Relaxed structures: Sr3Hg2P4

Biaxial strain was applied to Sr3Hg2P4 in the (010) plane. Positive strain is tensile. Indices refer to the conventional cell of the ordered crystal (C2/m). The atoms and the rest of the lattice relaxed, so that the only stress is the imposed one.

Sr3Hg2P4 (C2/m), relaxed in r2SCAN (VASP):
{"group": "C2/m", "cell": {"a": 16.178, "b": 4.391, "c": 6.819, "beta": 112.37}, "sites": [["Hg", "4i", 0.1606, 0.5, 0.9807], ["P", "4i", 0.0015, 0.5, 0.3381], ["P", "4i", 0.2071, 0, 0.2062], ["Sr", "2a", 0, 0, 0], ["Sr", "4i", 0.1429, 0, 0.5848]]}

Sr3Hg2P4 (C2/m), relaxed in vdW-DF3-opt2 (Quantum ESPRESSO):
{"group": "C2/m", "cell": {"a": 16.009, "b": 4.377, "c": 6.764, "beta": 112.04}, "sites": [["Hg", "4i", 0.1602, 0.5, 0.9821], ["P", "4i", 0.0037, 0.5, 0.3368], ["P", "4i", 0.2081, 0, 0.2131], ["Sr", "2a", 0, 0, 0], ["Sr", "4i", 0.1425, 0, 0.5883]]}

Sr3Hg2P4 (C2/m), +1% biaxial strain in the (010) plane, relaxed in r2SCAN (VASP):
{"group": "C2/m", "cell": {"a": 16.342, "b": 4.365, "c": 6.885, "beta": 112.37}, "sites": [["Hg", "4i", 0.1614, 0.5, 0.9813], ["P", "4i", 0.0001, 0.5, 0.3378], ["P", "4i", 0.2066, 0, 0.2064], ["Sr", "2a", 0, 0, 0], ["Sr", "4i", 0.1424, 0, 0.5834]]}

Sr3Hg2P4 (C2/m), +1% biaxial strain in the (010) plane, relaxed in PBEsol (VASP):
{"group": "C2/m", "cell": {"a": 16.073, "b": 4.314, "c": 6.811, "beta": 112.11}, "sites": [["Hg", "4i", 0.1617, 0.5, 0.9776], ["P", "4i", 0.0006, 0.5, 0.336], ["P", "4i", 0.2071, 0, 0.2073], ["Sr", "2a", 0, 0, 0], ["Sr", "4i", 0.1424, 0, 0.5835]]}

Sr3Hg2P4 (C2/m), +2% biaxial strain in the (010) plane, relaxed in r2SCAN (VASP):
{"group": "C2/m", "cell": {"a": 16.504, "b": 4.339, "c": 6.953, "beta": 112.37}, "sites": [["Hg", "4i", 0.1621, 0.5, 0.9819], ["P", "4i", 0.0013, 0.5, 0.6623], ["P", "4i", 0.2061, 0, 0.2063], ["Sr", "2a", 0, 0, 0], ["Sr", "4i", 0.1419, 0, 0.5821]]}

Sr3Hg2P4 (C2/m), +2% biaxial strain in the (010) plane, relaxed in PBEsol (VASP):
{"group": "C2/m", "cell": {"a": 16.232, "b": 4.289, "c": 6.879, "beta": 112.11}, "sites": [["Hg", "4i", 0.1625, 0.5, 0.9772], ["P", "4i", 0.0009, 0.5, 0.6641], ["P", "4i", 0.2066, 0, 0.207], ["Sr", "2a", 0, 0, 0], ["Sr", "4i", 0.142, 0, 0.5818]]}

Sr3Hg2P4 (C2/m), +3% biaxial strain in the (010) plane, relaxed in r2SCAN (VASP):
{"group": "C2/m", "cell": {"a": 16.666, "b": 4.316, "c": 7.021, "beta": 112.37}, "sites": [["Hg", "4i", 0.1628, 0.5, 0.9828], ["P", "4i", 0.0026, 0.5, 0.6623], ["P", "4i", 0.2055, 0, 0.2063], ["Sr", "2a", 0, 0, 0], ["Sr", "4i", 0.1414, 0, 0.5809]]}

Sr3Hg2P4 (C2/m), +3% biaxial strain in the (010) plane, relaxed in PBEsol (VASP):
{"group": "C2/m", "cell": {"a": 16.391, "b": 4.265, "c": 6.946, "beta": 112.11}, "sites": [["Hg", "4i", 0.1633, 0.5, 0.9769], ["P", "4i", 0.0022, 0.5, 0.664], ["P", "4i", 0.2062, 0, 0.2066], ["Sr", "2a", 0, 0, 0], ["Sr", "4i", 0.1415, 0, 0.5802]]}

Sr3Hg2P4 (C2/m), +3% biaxial strain in the (010) plane, relaxed in vdW-DF3-opt2 (Quantum ESPRESSO):
{"group": "C2/m", "cell": {"a": 16.495, "b": 4.298, "c": 6.966, "beta": 112.07}, "sites": [["Hg", "4i", 0.1625, 0.5, 0.9816], ["P", "4i", 0.0005, 0.5, 0.6636], ["P", "4i", 0.2067, 0, 0.213], ["Sr", "2a", 0, 0, 0], ["Sr", "4i", 0.1413, 0, 0.5832]]}

Sr3Hg2P4 (C2/m), +3% biaxial strain in the (010) plane, other dimensions held, relaxed in r2SCAN (VASP):
{"group": "C2/m", "cell": {"a": 16.666, "b": 4.391, "c": 7.021, "beta": 112.37}, "sites": [["Hg", "4i", 0.1626, 0.5, 0.983], ["P", "4i", 0.0017, 0.5, 0.6616], ["P", "4i", 0.2053, 0, 0.204], ["Sr", "2a", 0, 0, 0], ["Sr", "4i", 0.1416, 0, 0.5822]]}

Sr3Hg2P4 (C2/m), +3% biaxial strain in the (010) plane, other dimensions held, relaxed in PBEsol (VASP):
{"group": "C2/m", "cell": {"a": 16.391, "b": 4.342, "c": 6.946, "beta": 112.11}, "sites": [["Hg", "4i", 0.1628, 0.5, 0.9772], ["P", "4i", 0.0013, 0.5, 0.6634], ["P", "4i", 0.2059, 0, 0.2038], ["Sr", "2a", 0, 0, 0], ["Sr", "4i", 0.1419, 0, 0.582]]}
